Relaxed point defects in Mg2Si5N8 (P21)

Each is one defect in a periodic cell, named by the atoms that it adds and removes. Nearby atoms may have rearranged, and its site needn't be the most stable one. Unless it was free, the lattice is the bulk crystal's, which may come from another functional.

One interstitial N atom (Mg16N65Si40, charge +2, atomic moments summing to 0.7 μB), loosely relaxed in r2SCAN:
121
Lattice="-6.5922 -9.3127 -0.1521 6.5922 -9.3127 0.1521 -6.5315 0 11.0611" pbc="T T T"
N -3.19 -13.831 -0.051
Si -4.245 -7.716 -0.079
N -3.112 -4.541 -0.068
N -0.648 -12.64 -0.01
N 0.633 -8.02 0.038
N 0.677 -17.424 0.141
Si 4.148 -12.288 0.139
Si 2.299 -7.687 0.06
N -0.684 -3.066 0.127
Mg -6.007 -10.198 0.77
N -1.075 -15.51 0.878
N -1.023 -6.158 0.908
Mg 0.011 -10.87 1.025
Si -2.628 -14.878 1.208
Si -2.603 -5.594 1.233
N -2.777 -11.445 1.336
N -3.767 -6.856 1.32
N 0.097 -3.076 1.328
Si -0.395 -16.999 1.442
Si -2.779 -9.718 1.434
Si -0.383 -7.721 1.394
N 3.649 -11.435 1.52
N 2.707 -6.754 1.474
Si 3.794 -9.697 1.609
Mg 0.081 -13.865 1.79
N -1.199 -9.185 1.817
Mg 0.672 -5.167 1.881
N 5.4 -9.205 1.98
N -0.586 -2.956 2.572
N -2.616 -13.946 2.714
Si -2.149 -12.242 2.728
N -0.455 -12.076 2.734
N -4.001 -9.304 2.661
Si -4.456 -7.585 2.715
N -2.761 -4.654 2.711
Si -2.339 -2.996 2.696
N -6.152 -7.386 2.758
N 2.648 -9.253 2.889
Si 2.159 -7.577 2.894
N 0.457 -7.342 2.878
N -5.335 -13.846 3.655
N -5.432 -4.543 3.741
Mg -6.791 -9.111 3.774
Mg -0.108 -9.164 3.866
Si -3.736 -14.366 4.024
Si -6.214 -12.4 3.981
Si -3.839 -5.091 4.037
N -3.774 -16.097 4.113
N -2.848 -11.523 4.12
N -3.793 -6.821 4.103
N -2.798 -2.188 4.107
Si 0.359 -12.345 4.232
Si -4.007 -10.256 4.176
N -5.619 -10.821 4.387
Si 2.636 -10.221 4.382
Mg -6.618 -6.178 4.464
N 1.064 -10.808 4.701
Mg -0.02 -6.157 4.656
N -7.249 -12.695 5.298
Si -4.244 -16.996 5.516
N -3.468 -9.236 5.484
N -5.95 -7.953 5.463
Si -4.273 -7.71 5.503
Si -2.325 -3.071 5.511
N -3.177 -13.843 5.568
N -0.661 -12.603 5.609
Si -2.341 -12.336 5.556
N 3.224 -9.178 5.643
N 0.668 -7.952 5.62
N -3.189 -4.557 5.554
Mg -6.611 -10.945 6.422
N -7.646 -6.164 6.391
Mg 0 -10.87 6.607
N -1.033 -6.155 6.58
Si -2.629 -14.892 6.843
Si -6.937 -7.702 6.846
Si -2.633 -5.589 6.846
N -3.802 -16.138 6.941
Si -9.322 -9.722 6.859
N -3.764 -6.876 6.92
N -2.708 -2.147 6.917
N -2.799 -11.455 6.971
Si -2.809 -9.72 7.021
Si -0.35 -7.71 7
N -7.718 -9.227 7.178
Mg -6.518 -4.544 7.241
Mg -6.379 -13.958 7.301
N -1.189 -9.21 7.301
N -6.992 -12.173 8.139
Si -8.699 -12.282 8.159
N -10.424 -9.274 8.156
Si -4.404 -16.932 8.332
N -2.643 -13.938 8.332
Si -4.411 -7.593 8.33
N -6.112 -7.447 8.34
N -2.709 -4.617 8.32
N -6.111 -16.827 8.366
Si -2.163 -12.25 8.352
N -0.461 -12.083 8.404
N -3.89 -9.27 8.35
Mg -6.663 -9.256 9.238
Mg -0.147 -9.327 9.305
N -5.354 -13.887 9.354
N -5.425 -4.535 9.447
Si -3.744 -14.387 9.636
N -9.293 -11.498 9.56
Si -10.427 -10.228 9.619
N -10.385 -6.808 9.576
Si -3.786 -5.047 9.649
Si -6.179 -12.378 9.67
N -3.801 -6.78 9.721
Si -6.147 -2.992 9.695
N -2.769 -11.485 9.758
Si -3.926 -10.209 9.841
Mg -6.564 -6.281 10.024
Mg -6.516 -15.605 10.062
N -5.496 -10.826 10.128
N -5.425 -1.477 10.052
N -9.916 -9.21 10.944
Si -8.848 -12.344 10.994
N -3.336 -9.163 11.124

One interstitial N atom (Mg16N65Si40, charge -2, atomic moments summing to 0.7 μB), loosely relaxed in r2SCAN:
121
Lattice="-6.5922 -9.3127 -0.1521 6.5922 -9.3127 0.1521 -6.5315 0 11.0611" pbc="T T T"
N 0.09 -17.768 0.005
N -3.164 -13.864 -0.033
N -0.66 -12.559 0.015
Si -2.336 -12.346 -0.043
N -3.523 -9.287 -0.032
N -3.138 -4.516 -0.031
N -0.636 -3.148 -0.015
Si 4.271 -12.29 0.11
N 0.827 -7.933 0.082
Si 2.458 -7.676 0.073
Mg 0.007 -1.153 0.802
N -0.959 -15.435 0.982
Mg 0.032 -10.835 1.038
N -0.908 -5.947 1.057
Si -0.445 -7.688 1.216
Si -2.555 -14.899 1.254
N -3.548 -6.877 1.314
Si -2.548 -5.479 1.306
Si -0.482 -17.103 1.433
N -2.835 -11.507 1.381
N 3.771 -11.421 1.519
Si -2.797 -9.786 1.474
N 2.915 -6.87 1.516
Mg 0.144 -13.821 1.724
Si 3.715 -9.686 1.686
N -1.182 -9.242 1.747
Mg 0.254 -4.299 1.685
N -1.42 -18.392 2.162
Si -4.362 -7.612 2.642
N -0.452 -12.092 2.728
N -6.044 -7.468 2.657
N -0.445 -2.654 2.721
N -2.636 -13.956 2.755
Si -2.148 -12.274 2.752
N -3.877 -9.3 2.764
Si 2.066 -7.572 2.843
N 0.38 -7.404 2.819
N -2.639 -4.555 2.773
Si -2.129 -2.862 2.752
N 2.454 -9.314 2.89
N -5.383 -13.778 3.656
Mg -6.708 -9.182 3.724
N -5.384 -4.535 3.687
Mg -0.082 -9.198 3.752
Si -3.811 -14.363 4.013
Si -3.781 -5.045 4.024
N -3.876 -16.093 4.096
Si -6.23 -12.304 4.06
N -2.806 -11.524 4.144
N -3.759 -6.783 4.065
N -2.845 -2.164 4.142
Si 0.357 -12.371 4.226
Si -3.943 -10.238 4.246
Si 2.575 -10.23 4.406
Mg -6.555 -6.228 4.358
Mg -0.004 -6.185 4.511
N -5.516 -10.798 4.593
N 1.021 -10.847 4.755
N -7.263 -12.614 5.402
N -5.892 -7.915 5.435
Si -4.294 -16.996 5.502
N -3.379 -9.188 5.51
Si -4.213 -7.675 5.478
Si -2.338 -3.014 5.549
N -3.208 -13.867 5.57
N -0.668 -12.693 5.568
Si -2.337 -12.382 5.551
N 0.631 -7.969 5.583
N -3.201 -4.516 5.573
N 3.151 -9.179 5.665
N -7.649 -6.185 6.37
Mg -6.576 -10.907 6.509
N -1.032 -6.154 6.518
Mg -0.035 -10.931 6.628
Si -2.639 -14.918 6.839
Si -6.893 -7.706 6.823
Si -2.608 -5.565 6.83
N -3.806 -16.163 6.935
Si -9.332 -9.681 6.87
N -3.722 -6.857 6.912
N -2.777 -11.467 6.952
Si -2.768 -9.728 7.039
Si -0.354 -7.715 6.964
N -2.767 -2.111 6.963
N -7.718 -9.197 7.096
Mg -6.467 -4.628 7.221
N -1.158 -9.228 7.325
Mg -6.473 -13.984 7.399
Si -8.719 -12.242 8.186
N -7.019 -12.132 8.176
N -10.358 -9.212 8.226
Si -4.433 -16.92 8.345
N -6.116 -16.784 8.303
N -2.688 -13.967 8.335
Si -2.165 -12.291 8.338
N -0.47 -12.196 8.299
Si -4.351 -7.603 8.324
N -6.035 -7.438 8.295
N -2.653 -4.604 8.313
N -3.838 -9.278 8.356
N -5.378 -13.815 9.386
Mg -0.211 -9.233 9.402
N -5.36 -4.567 9.353
Mg -6.772 -8.959 9.536
N -9.338 -11.502 9.596
Si -3.732 -5.064 9.639
Si -6.185 -3.05 9.628
Si -3.791 -14.337 9.669
Si -6.202 -12.312 9.691
N -2.8 -11.52 9.729
Si -10.507 -10.235 9.651
N -3.676 -6.795 9.695
N -3.987 -16.07 9.778
Si -3.918 -10.214 9.852
N -5.465 -1.533 9.905
Mg -6.527 -6.271 10.011
N -5.514 -10.758 10.144
Mg -6.28 -15.862 10.21
N -8.081 -7.589 10.575
Si -9.74 -7.63 10.842
N -3.279 -9.208 11.133

One interstitial Mg atom (Mg17N64Si40, charge +2), loosely relaxed in r2SCAN:
121
Lattice="-6.5922 -9.3127 -0.1521 6.5922 -9.3127 0.1521 -6.5315 0 11.0611" pbc="T T T"
N -3.222 -13.826 -0.054
N 0.645 -17.312 0.045
N 3.367 -13.828 0.088
N 0.604 -8.007 0.053
Si 2.286 -7.687 0.063
N -1.072 -15.473 0.868
Mg 0.002 -10.885 0.909
N -1.063 -6.113 0.914
Mg -0.056 -1.523 0.981
Si -2.636 -14.876 1.204
Si -2.657 -5.544 1.207
N -2.723 -11.406 1.329
N -3.798 -6.84 1.32
Si -0.413 -17.005 1.373
Si -2.837 -9.694 1.404
Si -0.375 -7.626 1.401
N 3.789 -11.441 1.489
N 2.774 -6.823 1.48
Si 3.745 -9.712 1.576
Mg 0.086 -13.833 1.742
Mg 0.166 -4.492 1.674
N 5.334 -9.166 1.916
N -1.303 -9.045 1.927
N -2.551 -13.908 2.706
Si -2.092 -12.197 2.725
N -0.377 -11.948 2.733
Si -4.543 -7.56 2.677
N -6.209 -7.423 2.746
N -2.674 -4.608 2.704
Si -2.118 -2.933 2.699
N -0.42 -2.787 2.675
N -3.909 -9.231 2.754
N 2.573 -9.295 2.899
Si 2.153 -7.552 2.891
N 0.428 -7.439 2.93
Mg 0.34 -9.517 3.515
N -5.306 -13.812 3.643
Mg -6.82 -9.191 3.719
N -5.411 -4.577 3.685
Mg -2.155 -8.184 3.757
Si -3.717 -14.333 3.997
Si -6.197 -12.365 4.025
Si -3.785 -5.033 3.993
N -3.758 -16.076 4.098
N -2.807 -11.485 4.109
N -3.745 -6.816 4.063
N -2.682 -2.168 4.116
Si 0.428 -12.366 4.234
Si -4.001 -10.26 4.215
Si 2.746 -10.253 4.424
Mg -6.68 -6.172 4.439
N -5.569 -10.793 4.529
Mg 0.189 -6.147 4.632
N 1.213 -10.91 4.776
N -7.179 -12.705 5.405
N -3.318 -9.135 5.421
N -3.269 -18.474 5.481
Si -4.174 -16.999 5.511
Si -2.307 -12.329 5.536
N -5.941 -7.958 5.459
Si -4.297 -7.669 5.519
N -3.161 -4.536 5.53
Si -2.257 -3.06 5.524
N -3.148 -13.832 5.551
N -0.637 -12.615 5.552
N 0.756 -7.987 5.639
N -7.611 -6.144 6.38
Mg -6.586 -10.915 6.476
N -1.034 -6.205 6.455
Mg 0.056 -10.853 6.607
Si -2.596 -14.871 6.84
Si -2.602 -5.587 6.811
N -3.727 -16.151 6.933
N -2.773 -11.425 6.929
Si -9.316 -9.716 6.888
Si -6.933 -7.685 6.857
N -3.774 -6.839 6.916
N -2.71 -2.139 6.919
Si -2.741 -9.696 7.029
Si -0.296 -7.714 6.971
Mg -6.432 -13.894 7.226
N -7.719 -9.201 7.222
Mg -6.439 -4.533 7.22
N -1.141 -9.193 7.311
Si -8.712 -12.268 8.163
N -7.018 -12.126 8.153
N -10.469 -9.283 8.16
Si -4.391 -16.906 8.315
N -6.095 -16.751 8.332
N -2.632 -13.915 8.32
Si -2.125 -12.229 8.319
N -0.425 -12.069 8.298
N -3.883 -9.263 8.307
Si -4.405 -7.583 8.329
N -6.099 -7.433 8.346
N -2.625 -4.643 8.309
Mg -6.696 -9.218 9.233
N -5.365 -13.862 9.287
N -5.369 -4.524 9.291
Mg -0.07 -9.22 9.414
Si -3.76 -14.362 9.609
Si -6.185 -12.372 9.638
N -9.352 -11.506 9.56
N -10.358 -6.788 9.553
Si -3.77 -5.047 9.613
Si -6.195 -3.026 9.644
N -2.777 -11.484 9.715
Si -10.505 -10.238 9.65
N -3.794 -6.783 9.724
Si -3.931 -10.226 9.804
Mg -6.537 -15.537 10.028
Mg -6.561 -6.204 10.015
N -5.517 -10.811 10.093
N -5.491 -1.495 10.129
N -9.93 -9.181 10.931
N -7.195 -12.637 11.027
Si -8.873 -12.345 10.981
Si -10.809 -7.686 10.95
N -7.217 -3.295 11.005
Si -2.3 -12.333 11.131
N -3.4 -9.187 11.104

One interstitial Mg atom (Mg17N64Si40, charge +1, atomic moments summing to 0.4 μB), loosely relaxed in r2SCAN:
121
Lattice="-6.5922 -9.3127 -0.1521 6.5922 -9.3127 0.1521 -6.5315 0 11.0611" pbc="T T T"
N -3.207 -13.83 -0.064
N -3.218 -4.531 -0.057
N 0.632 -17.298 0.015
N -1.033 -15.446 0.876
N -1.056 -6.14 0.915
Mg -0.025 -10.817 0.999
Mg -0.047 -1.565 0.985
Si -2.607 -14.867 1.199
Si -2.648 -5.573 1.207
N -2.777 -11.418 1.331
N -3.809 -6.85 1.313
Si -0.401 -17.004 1.36
Si -2.818 -9.696 1.372
Si -0.33 -7.658 1.377
N 3.806 -11.455 1.484
N 2.867 -6.849 1.456
Si 3.778 -9.723 1.57
Mg 0.101 -13.801 1.722
N -1.262 -9.083 1.743
Mg 0.163 -4.555 1.711
N 5.375 -9.19 1.889
N -2.595 -13.912 2.701
Si -2.125 -12.209 2.72
N -0.421 -12.012 2.723
Si -4.541 -7.57 2.677
N -6.207 -7.438 2.737
N -2.686 -4.634 2.704
Si -2.13 -2.963 2.697
N -0.433 -2.835 2.671
N -3.878 -9.232 2.753
N 2.664 -9.291 2.9
Si 2.233 -7.57 2.861
N 0.537 -7.419 2.854
N -5.337 -13.849 3.675
Mg -6.843 -9.186 3.706
N -5.412 -4.556 3.695
Mg -2.214 -8.279 3.831
Si -3.733 -14.347 4.001
Si -6.219 -12.389 4.03
Mg 0.25 -9.203 3.952
Si -3.801 -5.048 3.999
N -3.703 -16.088 4.088
N -2.849 -11.506 4.109
N -3.789 -6.826 4.074
N -2.696 -2.191 4.11
Si 0.405 -12.337 4.214
Si -4.033 -10.277 4.21
Si 2.748 -10.255 4.398
Mg -6.681 -6.163 4.426
N -5.61 -10.8 4.491
Mg 0.113 -6.227 4.582
N 1.202 -10.88 4.761
N -7.193 -12.691 5.422
N -3.249 -18.485 5.471
Si -4.118 -16.987 5.509
N -0.645 -12.596 5.548
Si -2.319 -12.328 5.531
N -3.439 -9.173 5.46
N -5.99 -7.953 5.451
Si -4.344 -7.68 5.521
N -3.162 -4.545 5.53
Si -2.271 -3.063 5.528
N -3.155 -13.834 5.555
N 0.814 -7.962 5.663
N -7.6 -6.116 6.391
Mg -6.602 -10.893 6.472
N -1.019 -6.191 6.478
Mg 0.025 -10.858 6.606
Si -2.589 -14.858 6.847
Si -2.596 -5.596 6.804
N -3.686 -16.16 6.942
N -2.777 -11.426 6.931
Si -9.321 -9.714 6.891
Si -6.947 -7.671 6.866
N -3.779 -6.844 6.903
N -2.713 -2.136 6.92
Si -2.763 -9.695 7.02
Si -0.294 -7.706 6.964
Mg -6.445 -13.872 7.21
N -7.733 -9.183 7.249
Mg -6.418 -4.519 7.195
N -1.156 -9.18 7.296
Si -8.706 -12.259 8.164
N -7.012 -12.101 8.162
N -10.485 -9.291 8.153
Si -4.385 -16.909 8.31
N -6.086 -16.75 8.322
N -2.646 -13.911 8.326
Si -2.131 -12.232 8.318
N -0.43 -12.081 8.294
N -3.882 -9.264 8.32
Si -4.395 -7.581 8.326
N -6.089 -7.421 8.34
N -2.612 -4.635 8.296
N -5.372 -13.844 9.309
Mg -6.669 -9.191 9.274
N -5.349 -4.52 9.276
Mg -0.082 -9.2 9.427
N -10.361 -6.784 9.549
Si -3.768 -14.359 9.616
N -9.373 -11.51 9.554
Si -10.527 -10.244 9.643
Si -3.747 -5.043 9.601
Si -6.195 -3.035 9.635
Si -6.191 -12.344 9.66
N -2.775 -11.494 9.718
N -3.743 -6.779 9.698
Si -3.922 -10.227 9.814
Mg -6.531 -15.526 10.018
Mg -6.543 -6.188 10.018
N -5.506 -10.797 10.125
N -5.514 -1.497 10.119
N -9.974 -9.19 10.918
Si -10.822 -7.688 10.94
N -7.206 -12.596 11.036
Si -8.882 -12.332 10.983
N -7.209 -3.328 10.995
Si -2.29 -12.351 11.128
N -3.36 -9.191 11.096
N -5.869 -7.953 11.072
Si -4.188 -7.68 11.103

One interstitial Si atom (Mg16N64Si41, charge +4), loosely relaxed in r2SCAN:
121
Lattice="-6.5922 -9.3127 -0.1521 6.5922 -9.3127 0.1521 -6.5315 0 11.0611" pbc="T T T"
Si -4.302 -7.766 -0.089
N -3.218 -13.81 0.032
N -0.629 -12.592 0.001
N 0.622 -17.481 0.118
N 3.266 -13.831 0.117
N 3.113 -9.169 0.071
N 0.602 -7.844 0.079
Si 2.299 -7.65 0.083
Mg -6.374 -10.215 0.673
N -0.974 -15.46 0.867
Mg 0.087 -10.783 0.998
N -1.088 -5.935 1.065
Si -2.534 -14.945 1.218
N -3.805 -6.912 1.323
Si -2.845 -5.536 1.269
Si -0.45 -4.34 1.308
Si -0.394 -16.996 1.441
N -2.836 -11.485 1.382
Si -2.805 -9.693 1.436
N 3.705 -11.427 1.5
Si -0.355 -7.648 1.469
N 2.852 -6.836 1.507
Si 3.734 -9.681 1.607
Mg -4.322 -13.008 1.724
N -1.221 -9.133 1.745
Mg 0.168 -13.81 1.76
N 5.325 -9.158 1.975
N -0.565 -3.171 2.587
N -2.604 -13.909 2.69
N -0.371 -12.003 2.722
N -3.968 -9.305 2.697
N -2.908 -4.594 2.71
Si -2.338 -2.969 2.711
Si -2.031 -12.194 2.778
Si -4.472 -7.62 2.75
N -6.161 -7.425 2.762
N 2.614 -9.27 2.911
Si 2.166 -7.567 2.904
N 0.466 -7.391 2.933
N -5.19 -13.736 3.546
Mg -6.834 -9.125 3.781
N -5.482 -4.565 3.772
Mg -0.031 -9.186 3.906
Si -6.24 -12.431 3.999
N -3.755 -16.093 4.128
Si -3.67 -14.389 4.059
N -2.85 -11.529 4.119
N -3.819 -6.818 4.119
Si -3.889 -5.09 4.079
N -2.715 -2.154 4.127
Si -4.025 -10.26 4.185
Si 0.389 -12.336 4.252
N -5.65 -10.84 4.352
Si 2.674 -10.216 4.409
Mg -6.627 -6.221 4.462
Mg 0.002 -6.185 4.595
N 1.13 -10.846 4.755
N -7.207 -12.758 5.358
N -3.337 -18.481 5.505
Si -4.222 -16.998 5.534
N -3.492 -9.249 5.491
N -5.969 -7.987 5.473
Si -4.29 -7.72 5.518
Si -2.295 -3.081 5.529
N -3.156 -13.856 5.592
N -0.679 -12.58 5.579
Si -2.351 -12.329 5.568
N 0.699 -7.965 5.626
N -3.195 -4.544 5.564
Mg -6.614 -10.913 6.441
N -7.63 -6.158 6.409
N -1.036 -6.17 6.528
Mg 0.026 -10.859 6.598
Si -2.623 -5.603 6.836
Si -2.614 -14.908 6.886
Si -9.344 -9.726 6.886
Si -6.939 -7.706 6.863
N -3.77 -6.869 6.923
N -2.704 -2.149 6.919
N -3.774 -16.165 6.968
N -2.824 -11.463 6.97
Si -2.803 -9.726 7.012
Si -0.352 -7.712 6.97
Mg -6.489 -4.509 7.099
N -7.754 -9.205 7.231
Mg -6.437 -13.92 7.267
N -1.181 -9.223 7.264
N -7.016 -12.117 8.149
Si -8.708 -12.274 8.164
N -10.506 -9.324 8.172
Si -4.436 -16.952 8.333
N -6.137 -16.824 8.344
Si -2.164 -12.263 8.336
N -0.45 -12.102 8.333
N -3.858 -9.261 8.347
Si -4.384 -7.598 8.336
N -6.084 -7.474 8.342
N -2.66 -4.633 8.338
N -2.66 -13.949 8.371
Mg -6.718 -9.263 9.203
Mg -0.154 -9.336 9.232
N -5.412 -13.878 9.296
N -5.371 -4.539 9.434
Si -3.824 -14.398 9.616
Si -6.183 -12.352 9.645
N -9.351 -11.531 9.574
Si -10.503 -10.27 9.65
N -10.449 -6.82 9.591
Si -3.753 -5.052 9.646
Si -6.202 -3.063 9.645
N -2.77 -11.466 9.732
N -3.771 -6.774 9.733
Si -3.934 -10.192 9.819
Mg -6.483 -6.254 9.926
Mg -6.52 -15.618 10.013
N -5.503 -10.801 10.109
N -5.502 -1.562 10.138
N -9.957 -9.244 10.943
Si -8.805 -12.324 10.986
N -7.322 -3.389 11
Si -2.456 -12.31 11.151

One interstitial Si atom (Mg16N64Si41, charge +3, atomic moments summing to 0.5 μB), loosely relaxed in r2SCAN:
121
Lattice="-6.5922 -9.3127 -0.1521 6.5922 -9.3127 0.1521 -6.5315 0 11.0611" pbc="T T T"
Si -4.303 -7.767 -0.08
N -3.204 -13.827 0.014
N -0.634 -12.585 0.004
N 0.624 -17.493 0.124
N 3.254 -13.829 0.126
N 3.11 -9.171 0.071
N 0.604 -7.836 0.078
Si 2.299 -7.649 0.083
Mg -6.393 -10.271 0.695
N -0.964 -15.463 0.873
Mg 0.069 -10.778 1.003
N -1.098 -5.931 1.05
Si -2.529 -14.947 1.214
N -3.809 -6.909 1.326
Si -2.818 -5.542 1.268
Si -0.3 -4.345 1.262
Si -0.39 -17.006 1.443
N -2.856 -11.491 1.38
Si -2.805 -9.697 1.439
N 3.717 -11.432 1.499
Si -0.365 -7.613 1.461
N 2.865 -6.843 1.506
Si 3.733 -9.69 1.606
Mg -4.393 -13.105 1.718
N -1.22 -9.121 1.743
Mg 0.175 -13.804 1.755
N 5.322 -9.163 1.978
N -0.554 -3.172 2.576
N -2.618 -13.917 2.692
N -0.394 -12.007 2.721
N -3.969 -9.308 2.699
Si -4.473 -7.621 2.748
N -2.892 -4.602 2.716
Si -2.301 -2.979 2.708
Si -2.058 -12.206 2.772
N -6.165 -7.434 2.77
N 2.614 -9.269 2.908
Si 2.172 -7.562 2.904
N 0.472 -7.38 2.927
N -5.191 -13.743 3.633
Mg -6.836 -9.131 3.785
N -5.483 -4.561 3.761
Mg -0.027 -9.17 3.896
Si -6.243 -12.441 4
N -3.742 -16.097 4.131
Si -3.678 -14.384 4.086
N -2.856 -11.536 4.125
N -3.827 -6.817 4.12
Si -3.887 -5.086 4.069
N -2.72 -2.155 4.12
Si 0.381 -12.332 4.245
Si -4.033 -10.267 4.187
N -5.659 -10.837 4.359
Si 2.671 -10.222 4.401
Mg -6.625 -6.217 4.468
Mg 0.036 -6.152 4.584
N 1.119 -10.835 4.741
N -7.221 -12.742 5.367
N -3.338 -18.488 5.502
Si -4.213 -16.999 5.535
N -3.497 -9.25 5.49
N -5.972 -7.988 5.481
Si -4.292 -7.721 5.518
Si -2.305 -3.074 5.527
N -3.134 -13.863 5.614
N -0.671 -12.576 5.581
Si -2.345 -12.334 5.572
N 0.707 -7.956 5.626
N -3.207 -4.54 5.565
Mg -6.618 -10.909 6.431
N -7.614 -6.151 6.427
N -1.033 -6.167 6.517
Mg 0.018 -10.856 6.589
Si -2.621 -5.6 6.829
Si -2.601 -14.908 6.899
Si -9.349 -9.727 6.887
Si -6.936 -7.705 6.872
N -3.769 -6.87 6.923
N -2.72 -2.149 6.923
N -3.758 -16.173 6.973
N -2.827 -11.462 6.97
Si -2.806 -9.727 7.01
Si -0.35 -7.707 6.964
Mg -6.464 -4.496 7.127
N -7.761 -9.202 7.235
Mg -6.451 -13.9 7.251
N -1.183 -9.217 7.253
Si -8.711 -12.272 8.163
N -7.019 -12.104 8.15
N -10.508 -9.323 8.175
Si -4.436 -16.951 8.336
N -6.138 -16.828 8.343
Si -2.169 -12.256 8.342
N -0.459 -12.076 8.329
N -3.859 -9.261 8.345
Si -4.385 -7.598 8.338
N -2.643 -4.637 8.333
N -2.656 -13.947 8.384
N -6.084 -7.479 8.352
Mg -6.723 -9.252 9.22
Mg -0.148 -9.349 9.233
N -5.416 -13.871 9.292
N -5.364 -4.528 9.355
Si -3.827 -14.392 9.628
Si -6.191 -12.345 9.648
N -9.355 -11.535 9.575
N -10.459 -6.817 9.597
Si -3.754 -5.048 9.633
Si -6.209 -3.062 9.637
N -2.794 -11.468 9.73
Si -10.505 -10.272 9.653
N -3.77 -6.774 9.73
Si -3.943 -10.193 9.819
Mg -6.481 -6.234 9.936
Mg -6.514 -15.62 10.013
N -5.517 -10.788 10.113
N -5.5 -1.563 10.134
N -9.952 -9.243 10.941
Si -8.816 -12.332 10.991
N -7.338 -3.385 10.968
Si -2.446 -12.316 11.145

N in place of one Mg atom (Mg15N65Si40, charge +1), loosely relaxed in r2SCAN:
120
Lattice="-6.5922 -9.3127 -0.1521 6.5922 -9.3127 0.1521 -6.5315 0 11.0611" pbc="T T T"
Si -2.344 -12.35 -0.054
N -3.231 -13.847 -0.025
N -3.115 -4.595 -0.034
N 0.71 -7.95 0.119
Si 2.377 -7.713 0.081
N -1.066 -15.478 0.913
Mg 0.044 -1.539 0.961
Mg -0.021 -10.859 1.088
N -0.953 -6.151 1.082
Si -2.631 -14.884 1.244
N -2.799 -11.455 1.347
N -3.739 -6.872 1.322
Si -2.574 -5.61 1.277
Si -0.349 -17.012 1.366
Si -2.819 -9.719 1.405
Si -0.383 -7.753 1.409
N 3.834 -11.502 1.492
N -1.228 -9.184 1.523
N 2.823 -6.872 1.516
Si 3.861 -9.773 1.568
Mg 0.255 -4.465 1.67
Mg 0.107 -13.868 1.768
N 5.45 -9.216 1.864
N -2.658 -13.935 2.725
Si -2.142 -12.241 2.734
N -0.446 -12.115 2.72
N -3.916 -9.293 2.736
Si -4.409 -7.607 2.723
N -6.109 -7.445 2.709
Si -2.083 -2.942 2.728
N -0.391 -2.758 2.666
N -2.565 -4.663 2.807
N 2.779 -9.361 2.9
Si 2.379 -7.714 2.908
N 0.59 -7.654 3.073
N -5.407 -13.878 3.623
Mg -6.67 -9.219 3.657
N -5.395 -4.574 3.68
Si -3.804 -14.366 3.994
Si -6.16 -12.335 4.006
Si -3.814 -5.073 4.029
N -3.669 -16.117 4.081
N -2.84 -11.538 4.123
N -3.784 -6.804 4.118
N -2.69 -2.177 4.128
Si 0.379 -12.378 4.217
Si -3.936 -10.236 4.231
N 0 -7.526 4.253
Si 2.642 -10.32 4.391
Mg -6.595 -6.225 4.426
N -5.529 -10.818 4.556
Mg -0.777 -5.447 4.624
N 1.194 -11.006 4.824
N -7.21 -12.764 5.333
N 0.68 -7.758 5.394
Si -4.105 -16.991 5.459
N -0.683 -12.709 5.545
Si -2.343 -12.373 5.53
N -3.426 -9.197 5.519
N -5.937 -7.969 5.475
Si -4.263 -7.7 5.521
Si -2.29 -3.052 5.535
N -3.236 -13.859 5.564
N -3.136 -4.562 5.554
N 3.152 -9.222 5.669
N -7.633 -6.181 6.392
Mg -6.568 -10.89 6.475
Mg -0.018 -10.92 6.526
N -1.076 -6.13 6.587
Si -2.612 -14.887 6.829
N -3.765 -16.173 6.898
N -2.744 -11.449 6.941
Si -9.354 -9.739 6.889
Si -6.931 -7.719 6.865
Si -2.665 -5.577 6.896
N -2.693 -2.157 6.94
Si -2.753 -9.715 7.012
Si -0.398 -7.647 6.96
N -3.8 -6.848 6.951
N -7.759 -9.215 7.186
N -1.118 -9.181 7.239
Mg -6.47 -4.551 7.175
Mg -6.354 -13.919 7.276
N -6.065 -16.759 8.238
Si -8.684 -12.27 8.191
N -6.979 -12.148 8.155
N -10.475 -9.299 8.175
Si -4.369 -16.93 8.31
N -2.637 -13.941 8.316
Si -2.118 -12.26 8.322
N -0.421 -12.101 8.29
N -3.819 -9.285 8.357
Si -4.4 -7.627 8.356
N -6.106 -7.505 8.386
N -2.649 -4.623 8.357
N -5.363 -4.56 9.292
N -5.331 -13.865 9.354
Mg -6.7 -9.222 9.395
Mg -0.031 -9.226 9.37
N -10.324 -6.813 9.534
Si -3.722 -14.389 9.641
N -9.334 -11.504 9.576
Si -3.766 -5.063 9.645
Si -6.179 -3.055 9.624
Si -6.17 -12.362 9.683
N -2.757 -11.545 9.741
Si -10.507 -10.253 9.663
N -3.754 -6.803 9.733
Si -3.891 -10.259 9.835
Mg -6.55 -15.51 10.042
N -5.483 -10.818 10.147
Mg -6.488 -6.227 10.071
N -5.495 -1.517 10.091
N -10.014 -9.217 10.946
N -5.886 -17.246 11.032
N -7.203 -12.643 11.03
Si -10.795 -7.694 10.951
N -7.153 -3.338 11.015
Si -2.237 -12.39 11.147
N -3.318 -9.218 11.118
